Relaxed surfaces of La2SrY2Al2SiO12 (I41/acd)

Miller indices refer to the conventional cell with roughly a = 12.9 Å, c = 12.9 Å. A slab's termination, or an adsorbate's site, needn't be the most stable one. Unless it was free, the lattice is the bulk crystal's, which may come from another functional.

A (100) slab (16 Al, 16 La, 96 O, 8 Si, 8 Sr and 16 Y atoms), relaxed in r2SCAN with the first 64 atoms held:
160
Lattice="12.9435 0 0 0 12.9628 0 0 0 28.5835" pbc="T T F"
O 12.518 0.701 11.967
O 0.425 5.78 11.967
O 6.897 7.183 11.967
O 6.047 12.261 11.967
O 3.69 1.162 12.447
O 9.253 5.32 12.447
O 2.781 7.643 12.447
O 10.162 11.801 12.447
O 7.634 2.539 12.705
O 5.31 3.942 12.705
O 11.781 9.021 12.705
O 1.162 10.424 12.705
La 1.654 0 13.13
Al 4.866 0 13.13
La 8.126 0 13.13
Al 11.338 0 13.13
Y 3.236 3.241 13.13
Y 9.708 3.241 13.13
Al 1.606 6.481 13.13
La 4.818 6.481 13.13
Al 8.077 6.481 13.13
La 11.29 6.481 13.13
Y 3.236 9.722 13.13
Y 9.708 9.722 13.13
O 1.162 2.539 13.555
O 11.781 3.942 13.555
O 5.31 9.021 13.555
O 7.634 10.424 13.555
O 10.162 1.162 13.812
O 2.781 5.32 13.812
O 9.253 7.643 13.812
O 3.69 11.801 13.812
O 6.047 0.701 14.292
O 6.897 5.78 14.292
O 0.425 7.183 14.292
O 12.518 12.261 14.292
Al 0 3.241 14.735
Al 6.472 9.722 14.735
La 6.472 3.241 14.784
La 0 9.722 14.784
O 3.898 2.634 15.239
O 9.046 3.848 15.239
O 2.574 9.115 15.239
O 10.369 10.329 15.239
O 2.109 0.607 15.704
O 10.834 5.874 15.704
O 4.363 7.089 15.704
O 8.581 12.356 15.704
O 12.261 2.079 15.911
O 0.683 4.402 15.911
O 7.155 8.561 15.911
O 5.789 10.884 15.911
Y 0 0 16.365
Y 6.472 0 16.365
Si 3.236 1.62 16.365
Sr 9.708 1.62 16.365
Sr 3.236 4.861 16.365
Si 9.708 4.861 16.365
Y 0 6.481 16.365
Y 6.472 6.481 16.365
Si 3.236 8.102 16.365
Sr 9.708 8.102 16.365
Sr 3.236 11.342 16.365
Si 9.708 11.342 16.365
O 6.645 5.415 7.827
O 12.771 11.897 7.827
La 6.524 3.414 8.301
La 12.892 9.896 8.301
O 4.093 3.692 8.721
O 2.379 10.174 8.721
O 8.77 2.533 8.849
O 10.646 9.014 8.849
O 2.009 5.379 8.915
O 4.463 11.861 8.915
Al 1.126 3.798 9.216
Al 5.345 10.279 9.216
O 10.794 0.672 9.33
O 1.062 2.079 9.256
O 8.622 7.154 9.33
O 5.41 8.56 9.256
Y 12.898 0.098 9.585
O 12.485 4.398 9.564
Y 6.517 6.579 9.585
O 6.93 10.879 9.564
Si 3.392 4.759 9.693
Si 3.08 11.241 9.693
Sr 3.417 1.569 9.949
Si 9.613 1.618 9.896
Sr 9.478 4.838 9.945
Sr 3.055 8.051 9.949
Si 9.803 8.099 9.896
Sr 9.937 11.319 9.945
Y 6.517 0.013 10.064
Y 12.898 6.495 10.064
O 5.838 2.051 10.34
O 4.29 5.936 10.308
O 0.634 8.533 10.34
O 2.182 12.417 10.308
O 7.038 4.473 10.375
O 12.377 10.954 10.375
O 8.553 0.492 10.556
O 10.862 6.973 10.556
O 2.47 3.806 10.752
O 4.001 10.287 10.752
O 10.274 2.673 11
O 9.142 9.154 11
Al 6.478 3.26 11.554
Al 12.937 9.741 11.554
La 12.717 3.024 11.672
La 6.698 9.505 11.672
O 7.162 2.123 16.705
O 5.764 4.401 16.669
O 12.253 8.604 16.705
O 0.708 10.882 16.669
O 4.359 0.57 16.908
O 8.575 5.919 16.931
O 2.113 7.051 16.908
O 10.84 12.4 16.931
O 2.571 2.533 17.537
O 10.288 3.85 17.498
O 3.9 9.014 17.537
O 9.127 10.331 17.498
Al 6.448 3.274 17.96
Al 0.023 9.756 17.96
La 12.882 3.333 18.243
La 6.533 9.814 18.243
O 12.433 5.779 18.374
O 6.982 12.26 18.374
O 0.429 0.685 18.452
O 6.042 7.167 18.452
O 9.196 1.112 18.835
O 3.827 5.332 18.779
O 10.219 7.594 18.835
O 2.645 11.813 18.779
O 5.271 2.457 18.938
O 1.2 8.938 18.938
O 7.571 4.145 18.989
O 11.845 10.627 18.989
Al 1.968 0.36 19.122
Al 4.504 6.841 19.122
La 11.229 0.016 19.511
Y 9.511 3.236 19.534
Y 3.358 3.289 19.527
La 8.186 6.497 19.511
Y 9.904 9.718 19.534
Y 3.114 9.771 19.527
Al 11.281 6.397 19.613
Al 8.134 12.879 19.613
O 11.465 2.311 19.744
O 1.423 4.207 19.724
O 7.95 8.792 19.744
O 5.049 10.688 19.724
La 5.13 0.114 19.848
La 1.342 6.595 19.848
O 2.871 1.253 20.249
O 10.045 5.262 20.181
O 3.601 7.735 20.249
O 9.371 11.743 20.181
O 7.035 0.546 20.781
O 12.38 7.028 20.781

A (110) slab (16 Al, 16 La, 96 O, 8 Si, 8 Sr and 16 Y atoms), relaxed in r2SCAN with the first 88 atoms held:
160
Lattice="11.215 0 0 -3.7234 10.5788 0 0 0 33.9448" pbc="T T F"
O 7.495 4.057 12.235
O 5.604 6.521 12.235
Y 0 0 12.396
Y 5.607 0 12.396
Y -1.862 5.289 12.396
Y 3.746 5.289 12.396
O 1.888 4.057 12.558
O -0.004 6.521 12.558
O 6.941 1.603 13.2
O 6.158 8.975 13.2
O 9.967 1.628 13.42
O 3.132 8.951 13.42
La 2.786 1.998 13.515
Al 6.54 3.311 13.549
Al 6.559 7.268 13.549
La -0.902 8.581 13.515
O 4.782 3.696 13.562
O 8.317 6.883 13.562
O 4.251 0.101 14.163
O -2.367 10.478 14.163
O -1.377 4.202 14.356
O 3.261 6.376 14.356
Sr 8.411 0 14.684
Si -0.931 2.645 14.684
Sr 0.942 5.289 14.684
Si 2.815 7.934 14.684
O 0.687 2.741 15.013
O 1.197 7.838 15.013
O 6.934 3.891 15.206
O 6.165 6.688 15.206
Al 4.667 0.666 15.82
O 3.72 2.196 15.807
O -1.836 8.383 15.807
Al -2.783 9.913 15.82
O 9.43 2.008 15.949
La 4.659 4.643 15.854
La 8.44 5.936 15.854
O 3.669 8.571 15.949
O 6.411 0.855 16.168
O 6.688 9.724 16.168
O 2.418 4.806 16.811
O -0.534 5.773 16.811
Y 1.873 2.645 16.972
Y 7.48 2.645 16.972
Y 0.011 7.934 16.972
Y 5.619 7.934 16.972
O 1.328 0.483 17.134
O 0.556 10.096 17.134
O 8.55 4.435 17.777
O 4.549 6.144 17.777
O 5.53 3.282 17.996
O 7.569 7.297 17.996
La 10.302 0.646 18.091
O 0.026 3.093 18.138
Al -0.921 4.623 18.125
Al 2.805 5.956 18.125
O 1.858 7.485 18.138
La 2.797 9.932 18.091
O 8.026 1.399 18.739
O 5.073 9.18 18.739
O 3.059 2.549 18.932
O -1.175 8.03 18.932
Sr 2.804 0 19.261
Si 4.677 2.645 19.261
Sr 6.55 5.289 19.261
Si -2.793 7.934 19.261
O 5.123 1.087 19.589
O -3.239 9.492 19.589
O -0.505 5.188 19.782
O 2.389 5.391 19.782
O 10.178 1.594 20.383
Al 8.421 1.978 20.396
La 0.96 3.291 20.43
La 0.924 7.288 20.43
Al 4.678 8.6 20.396
O 2.921 8.985 20.383
O 4.994 3.662 20.525
O 8.105 6.917 20.525
O 8.02 3.686 20.744
O 5.079 6.893 20.744
O 1.858 1.232 21.387
O 0.026 9.347 21.387
Y 0 0 21.549
Y 5.607 0 21.549
Y -1.862 5.289 21.549
Y 3.746 5.289 21.549
O 7.465 1.232 21.71
O 5.634 9.347 21.71
Y 6.207 3.47 7.778
O 5.057 5.121 8.049
Y -0.139 8.099 8.051
O 7.997 4.544 8.164
O 0.587 0.606 8.269
O 0.941 9.754 8.481
O 4.24 2.347 8.68
O 9.365 2.179 8.949
La -1.099 4.384 8.951
La 2.975 5.504 8.982
O -1.88 8.568 8.96
Al 10.415 0.835 9.131
O 3.28 8.096 9.117
O 0.474 6.614 9.367
Sr 2.558 0.608 9.458
O 1.309 3.895 9.574
Al 2.177 9.334 9.662
O 6.39 2.858 9.91
O 6.917 7.963 10.039
Si 4.767 2.687 10.171
Sr 6.625 5.478 10.181
Si -2.698 7.996 10.26
O 8.955 6.411 10.498
O 9.845 0.107 10.625
O 4.287 4.201 10.588
O 3.198 10.447 10.621
La 4.849 8.545 11.015
O 2.612 6.514 11.098
Al 0.95 7.046 11.107
O 1.035 8.834 11.095
La 8.294 2.003 11.175
Al 0.939 3.341 11.212
O -0.853 3.704 11.187
O 4.332 1.58 11.299
O 1.282 1.62 11.513
O -2.256 9.003 11.498
O -0.394 3.714 22.447
O -0.579 6.91 22.432
O 2.47 6.869 22.646
Al -0.923 8.631 22.733
O 4.474 1.224 22.847
Al 2.812 1.757 22.838
O 2.896 3.545 22.85
La 6.432 7.292 22.77
O -2.714 8.994 22.758
La 6.71 3.256 22.93
O 5.059 5.158 23.324
O 7.983 5.396 23.32
O 10.817 1.121 23.447
O 2.426 9.49 23.357
Si -0.836 2.706 23.685
Sr 8.487 0.189 23.764
Si 2.906 7.976 23.774
O 8.778 2.673 23.906
O 4.528 8.148 24.035
Al 4.039 4.045 24.283
O -0.552 9.184 24.371
Sr 0.696 5.897 24.487
O 2.336 1.325 24.578
O 5.142 2.806 24.827
Al 8.553 6.125 24.814
La 4.837 0.215 24.962
O -0.018 3.278 24.985
O 7.503 7.469 24.996
La -2.96 9.674 24.994
O 2.379 7.636 25.265
O 2.802 4.464 25.464
O -1.275 5.896 25.676
O 6.135 9.833 25.781
Y 1.723 2.81 25.894
O 3.196 10.41 25.896
Y 4.345 8.759 26.167

A (100) slab (16 Al, 16 La, 96 O, 8 Si, 8 Sr and 16 Y atoms), relaxed in r2SCAN with the first 68 atoms held:
160
Lattice="12.9435 0 0 0 12.9628 0 0 0 29.3206" pbc="T T F"
La 0 3.241 12.213
La 6.472 9.722 12.213
Al 6.472 3.241 12.261
Al 0 9.722 12.261
O 0.425 0.701 12.705
O 12.518 5.78 12.705
O 6.047 7.183 12.705
O 6.897 12.261 12.705
O 9.253 1.162 13.184
O 3.69 5.32 13.184
O 10.162 7.643 13.184
O 2.781 11.801 13.184
O 5.31 2.539 13.442
O 7.634 3.942 13.442
O 1.162 9.021 13.442
O 11.781 10.424 13.442
Al 1.606 0 13.867
La 4.818 0 13.867
Al 8.077 0 13.867
La 11.29 0 13.867
Y 3.236 3.241 13.867
Y 9.708 3.241 13.867
La 1.654 6.481 13.867
Al 4.866 6.481 13.867
La 8.126 6.481 13.867
Al 11.338 6.481 13.867
Y 3.236 9.722 13.867
Y 9.708 9.722 13.867
O 11.781 2.539 14.292
O 1.162 3.942 14.292
O 7.634 9.021 14.292
O 5.31 10.424 14.292
O 2.781 1.162 14.55
O 10.162 5.32 14.55
O 3.69 7.643 14.55
O 9.253 11.801 14.55
O 6.897 0.701 15.029
O 6.047 5.78 15.029
O 12.518 7.183 15.029
O 0.425 12.261 15.029
Al 0 3.241 15.472
La 6.472 3.241 15.521
La 0 9.722 15.521
Al 6.472 9.722 15.472
O 9.046 2.634 15.976
O 3.898 3.848 15.976
O 10.369 9.115 15.976
O 2.574 10.329 15.976
O 10.834 0.607 16.441
O 2.109 5.874 16.441
O 8.581 7.089 16.441
O 4.363 12.356 16.441
O 0.683 2.079 16.648
O 12.261 4.402 16.648
O 5.789 8.561 16.648
O 7.155 10.884 16.648
Y 0 0 17.103
Y 6.472 0 17.103
Sr 3.236 1.62 17.103
Si 9.708 1.62 17.103
Si 3.236 4.861 17.103
Sr 9.708 4.861 17.103
Y 0 6.481 17.103
Y 6.472 6.481 17.103
Sr 3.236 8.102 17.103
Si 9.708 8.102 17.103
Si 3.236 11.342 17.103
Sr 9.708 11.342 17.103
O 0.41 1.645 8.588
O 12.533 4.837 8.588
O 6.062 8.126 8.588
O 6.882 11.318 8.588
Al 0 3.241 9.132
Al 6.472 9.722 9.132
La 6.472 3.241 9.246
La 0 9.722 9.246
O 4.331 2.353 9.635
O 8.613 4.128 9.635
O 2.141 8.835 9.635
O 10.803 10.61 9.635
O 2.349 0.449 10.207
O 10.595 6.032 10.207
O 4.123 6.93 10.207
O 8.82 12.514 10.207
Y 0.164 0.399 10.377
Y 12.779 6.082 10.377
Y 6.307 6.881 10.377
Y 6.636 12.564 10.377
O 11.916 2.352 10.452
O 1.027 4.129 10.452
O 7.499 8.833 10.452
O 5.444 10.611 10.452
Si 3.531 1.425 10.738
Sr 9.602 1.788 10.679
Sr 3.341 4.693 10.679
Si 9.412 5.057 10.738
Si 2.941 7.906 10.738
Sr 9.813 8.269 10.679
Sr 3.13 11.175 10.679
Si 10.003 11.538 10.738
O 7.053 2.028 11.021
O 5.891 4.454 11.021
O 12.363 8.509 11.021
O 0.581 10.935 11.021
O 4.611 0.355 11.386
O 8.332 6.126 11.386
O 1.86 6.837 11.386
O 11.083 12.607 11.386
O 2.893 2.479 11.848
O 10.05 4.003 11.848
O 3.578 8.96 11.848
O 9.365 10.484 11.848
O 5.731 2.051 17.625
O 7.213 4.43 17.625
O 0.741 8.532 17.625
O 12.202 10.912 17.625
O 8.586 0.621 17.795
O 4.357 5.86 17.795
O 10.829 7.103 17.795
O 2.115 12.341 17.795
O 10.345 2.692 18.249
O 2.598 3.79 18.249
O 9.07 9.173 18.249
O 3.874 10.271 18.249
La 0 3.241 18.529
La 6.472 9.722 18.529
Al 6.472 3.241 18.707
Al 0 9.722 18.707
O 12.543 0.903 19.216
O 0.401 5.579 19.216
O 6.872 7.384 19.216
O 6.071 12.06 19.216
O 7.627 2.531 19.815
O 5.316 3.951 19.815
O 11.788 9.012 19.815
O 1.155 10.432 19.815
O 3.592 0.974 20.027
O 9.352 5.507 20.027
O 2.88 7.455 20.027
O 10.063 11.989 20.027
Y 3.482 3.139 20.192
Y 9.462 3.343 20.192
Y 2.99 9.62 20.192
Y 9.953 9.824 20.192
La 7.942 0.335 20.497
Al 11.308 0.291 20.503
La 5.001 6.146 20.497
Al 1.635 6.19 20.503
Al 8.107 6.773 20.503
La 11.473 6.817 20.497
La 1.47 12.627 20.497
Al 4.837 12.671 20.503
O 10.183 1.552 21.04
O 2.76 4.93 21.04
O 9.232 8.033 21.04
O 3.712 11.411 21.04
O 6.066 0.308 21.566
O 6.877 6.173 21.566
O 0.406 6.79 21.566
O 12.538 12.654 21.566

A (101) slab (16 Al, 16 La, 96 O, 8 Si, 8 Sr and 16 Y atoms), relaxed in r2SCAN with the first 94 atoms held:
160
Lattice="11.215 0 0 3.7458 10.5709 0 0 0 34.8942" pbc="T T F"
O 8.083 2.559 12.4
O 10.658 7.01 12.358
O 6.142 8.858 12.369
O 5.057 2.737 12.53
Sr 6.527 0.65 13.176
La 6.509 4.599 13.151
Si 2.793 5.935 13.176
O 12.274 9.508 13.174
Al 14.017 9.904 13.185
O 2.367 1.152 13.349
O 10.664 4.13 13.335
O 4.41 6.268 13.258
O 2.475 4.332 13.424
O 10.688 1.05 13.525
O 7.444 6.682 14.126
Y 3.723 2.631 14.321
Y 9.331 2.631 14.321
Y 5.596 7.916 14.321
Y 11.204 7.916 14.321
O 9.254 9.121 14.282
O 13.154 6.712 14.36
O 3.749 9.15 14.516
O 7.974 4.211 15.118
O 4.971 0.93 15.218
O 7.997 1.132 15.307
O 5.08 4.11 15.293
O 6.782 9.565 15.385
La 0.938 0.663 15.492
Sr 12.135 4.612 15.466
Al 8.39 5.928 15.457
O 10.134 6.324 15.469
Si 8.4 9.897 15.466
O 2.39 2.525 16.112
O 10.579 2.702 16.243
O 5.051 6.975 16.273
O 11.75 8.823 16.284
La 6.545 2.6 16.611
Al 4.664 5.262 16.611
La 2.811 7.885 16.611
Al 12.145 10.547 16.611
O 2.92 5.469 16.948
O 13.902 10.343 16.938
O 8.847 9.403 16.979
O 8.003 6.491 17.11
La 10.244 7.238 17.73
O 1.836 0.461 17.753
Al 2.791 1.972 17.765
Si 10.262 3.289 17.756
O 11.116 4.702 17.837
Sr 6.527 8.574 17.756
O 7.443 0.741 17.915
O 5.611 4.485 17.929
O 8.644 3.525 18.003
O 4.549 1.791 18.104
O 12.519 7.423 18.706
O 10.708 2.225 18.94
Y 7.458 5.27 18.901
Y 13.066 5.27 18.901
O 4.208 8.315 18.862
Y 9.331 10.555 18.901
Y 14.938 10.555 18.901
O 2.397 3.116 19.096
O 10.367 8.748 19.697
O 6.272 7.014 19.798
O 9.305 6.055 19.873
O 7.473 9.799 19.887
Sr 8.389 1.965 20.046
O 3.8 5.837 19.964
Si 4.654 7.251 20.046
Al 12.125 8.567 20.037
O 13.08 10.079 20.048
La 4.672 3.301 20.071
O 6.913 4.048 20.691
O 6.069 1.137 20.822
O 1.014 0.196 20.864
O 11.996 5.07 20.853
La 12.105 2.654 21.191
Al 10.252 5.278 21.191
La 8.371 7.94 21.191
Al 6.517 10.563 21.191
O 3.166 1.717 21.517
O 9.865 3.565 21.528
O 4.337 7.837 21.559
O 12.526 8.014 21.69
Si 6.516 0.642 22.336
O 4.782 4.215 22.333
Al 6.526 4.611 22.344
Sr 2.781 5.927 22.336
La 13.978 9.877 22.31
O 8.134 0.975 22.417
O 9.836 6.429 22.509
O 6.919 9.407 22.495
O 9.945 9.609 22.583
O 6.942 6.328 22.684
O 1.573 3.976 8.144
O 11.674 1.432 8.176
Sr 10.385 3.399 8.477
O 9.13 5.795 8.464
O 7.493 9.928 8.501
La 2.546 2.017 8.554
O 4.991 8.792 8.873
Al 10.14 7.049 9.01
Si 6.546 8.799 9.04
O 11.817 6.915 9.077
O 12.993 9.627 9.059
O 4.883 2.154 9.549
Y 14.792 10.506 9.563
O 8.078 3.08 9.71
Y 7.488 5.136 9.745
Y 5.554 0.151 9.759
Y 12.956 5.247 9.798
O 7.019 7.503 9.842
O 9.718 8.473 9.911
O 2.816 3.458 10.648
O 1.868 0.667 10.657
O 10.021 1.7 10.687
O 11.13 4.521 10.706
O 7.449 0.651 10.778
O 5.519 4.827 10.761
La 12.219 8.681 10.796
Si 8.423 1.987 10.879
Al 4.571 3.282 10.878
Sr 4.605 7.396 11.017
O 8.487 5.5 11.634
O 14.479 9.362 11.572
O 8.261 10.366 11.629
O 2.396 6.435 11.657
Al 2.764 0.007 12.027
La 12.051 2.557 11.957
Al 10.258 5.285 12.056
La 8.425 7.966 12.086
O 11.197 1.405 23.264
O 1.692 3.85 23.428
O 5.674 1.436 23.512
Y 9.297 2.702 23.535
Y 5.642 7.882 23.48
Y 11.078 7.933 23.535
Y 3.746 2.583 23.572
O 7.45 3.837 23.678
Al 1.101 0.521 24.265
Si 11.923 4.743 24.297
O 4.202 9.492 24.356
O 12.44 6.226 24.485
O 4.191 6.442 24.458
O 2.632 1.028 24.702
O 12.526 9.323 24.674
O 10.52 4.25 24.755
La 8.21 6.159 24.918
Sr 8.33 9.831 24.904
O 9.715 7.813 25.098
O 6.893 7.922 25.158
Al 8.011 0.112 25.394
O 8.745 1.657 25.354
O 4.342 3.63 25.363
La 6.497 2.762 25.688
Al 4.719 5.304 25.825
La 2.952 7.733 25.868
O 6.493 0.343 26.1
O 6.435 5.035 26.17
O 3.711 6.144 26.997

A (211) slab (16 Al, 16 La, 96 O, 8 Si, 8 Sr and 16 Y atoms), relaxed in r2SCAN with the first 62 atoms held:
160
Lattice="11.215 0 0 0.0223 18.3185 0 0 0 26.2859" pbc="T T F"
O 4.303 18.117 11.193
O 9.838 9.192 11.28
O 1.248 2.651 11.609
O 6.941 6.364 11.578
La 8.429 2.283 11.712
Y 5.607 4.573 11.683
Y 11.215 4.573 11.683
La 2.786 6.863 11.653
La 8.44 11.442 11.712
Y 5.619 13.732 11.683
Y 11.226 13.732 11.683
La 2.797 16.022 11.653
O 4.274 2.782 11.787
O 9.967 6.494 11.756
O 1.4 18.272 12.085
O 6.934 9.347 12.172
Al 4.675 1.129 12.338
Si 10.284 8.007 12.343
Sr 10.295 17.166 12.343
La 4.659 10.322 12.358
O 6.433 0.789 12.519
O 0.687 8.254 12.58
O 10.681 11.779 12.623
O 5.073 15.694 12.591
O 7.569 13.692 12.887
O 1.858 13.926 12.917
O 2.418 10.942 13.105
O 9.882 3.586 13.18
O 4.251 5.543 13.163
O 7.976 16.389 13.171
O 1.357 5.368 13.264
O 4.549 12.583 13.274
O 10.04 14.794 13.332
O 6.856 3.674 13.383
O 3.72 8.179 13.54
O 9.327 0.977 13.57
La 2.822 3.401 13.65
Sr 8.411 5.716 13.665
Al 2.805 12.594 13.67
Si 8.422 14.875 13.665
O 3.72 1.139 13.85
O 9.43 8.087 13.757
O 8.55 11.103 14.128
O 2.921 16.347 14.112
Al 10.283 2.281 14.336
Al 4.667 6.86 14.315
Y 1.873 9.15 14.325
Y 7.48 9.15 14.325
Al 10.294 11.44 14.336
Al 4.678 16.02 14.315
Y 1.884 18.309 14.325
Y 7.492 18.309 14.325
O 0.825 1.954 14.539
O 6.411 7.198 14.523
O 0.026 17.162 14.801
O 5.53 10.213 14.894
Si 6.538 3.425 14.986
Al 0.941 5.706 14.981
Sr 6.55 12.584 14.986
La 0.924 14.9 15.001
O 0.026 10.121 15.111
O 5.634 17.323 15.081
O 9.424 1.926 8.02
O 4.096 7.268 7.954
O 8.868 14.194 8.007
O 3.085 12.957 8.13
O 11.072 17.097 8.142
O 5.429 10.408 8.194
O 0.748 3.655 8.28
O 6.355 5.695 8.269
La 10.362 12.641 8.349
Sr 4.655 14.822 8.352
O 4.845 1.975 8.711
Al 10.469 3.06 8.703
Si 4.951 6.207 8.71
O 10.345 7.112 8.766
O 10.952 10.528 8.79
Y 9.468 18.282 8.845
Y 3.794 9.286 8.872
O 5.446 17.012 8.856
Y 3.816 0.026 9.063
Y 9.408 9.131 9.075
O 8.244 11.052 9.14
O 2.66 16.392 9.119
Al 6.536 11.099 9.223
Al 0.947 16.429 9.2
Al 6.414 2.141 9.328
Al 0.733 6.956 9.33
Sr 2.71 3.37 9.414
La 8.325 5.804 9.584
O 7.556 8.063 9.61
Al 8.418 14.745 9.595
O 1.868 0.984 9.679
O 1.828 8.247 9.695
Si 2.801 12.657 9.663
O 7.466 0.863 9.832
O 4.284 5.458 9.972
O 1.181 12.79 10.04
O 6.68 14.634 9.991
O 9.749 3.886 10.123
O 8.766 16.449 10.086
O 6.922 3.546 10.221
O 3.199 11.099 10.166
O 1.334 5.649 10.277
O 9.404 13.449 10.472
O 3.675 13.812 10.522
O 10.563 0.902 10.671
O 4.811 8.368 10.668
O 6.141 11.688 10.819
O 0.555 15.763 10.77
La 6.558 17.064 10.86
Si 0.969 1.135 11.011
Al 6.564 8.031 11.045
Sr 0.924 10.381 10.984
O 4.925 3.521 15.296
O 8.09 14.655 15.256
O 10.436 5.657 15.376
O 2.426 12.912 15.367
O 6.937 1.911 15.545
O 10.699 12.74 15.532
O 5.019 14.769 15.576
O 1.288 7.357 15.654
O 9.736 2.638 15.909
O 1.84 4.47 15.896
O 7.347 4.544 15.882
O 4.147 6.476 15.883
Sr 4.65 1.134 16.234
O 3.031 9.93 16.15
La 10.236 8.001 16.302
Si 4.678 10.253 16.316
Al 10.314 17.186 16.326
O 8.538 17.64 16.267
O 8.059 9.092 16.446
O 2.457 18.23 16.524
O 4.906 11.764 16.837
O 10.642 15.54 16.786
Y 9.359 4.622 16.93
La 6.601 16.065 16.947
Y 3.854 4.55 16.968
La 0.984 11.419 16.984
Y 3.66 13.514 17.032
Y 9.231 13.895 17.012
La 0.983 2.275 17.101
La 6.455 7.009 17.1
O 8.116 12.011 17.067
O 2.49 15.546 17.059
Si 3.127 16.96 17.199
O 10.774 0.266 17.335
O 5.158 9.039 17.295
Al 8.716 10.471 17.258
O 3.157 2.579 17.547
O 8.78 6.584 17.512
Sr 3.136 7.786 17.527
La 8.877 1.369 17.586
O 10.286 10.014 17.788
O 4.52 17.236 17.867
O 2.125 12.708 18.205
O 7.767 14.854 18.177
O 10.192 3.095 18.335
O 4.767 5.98 18.312
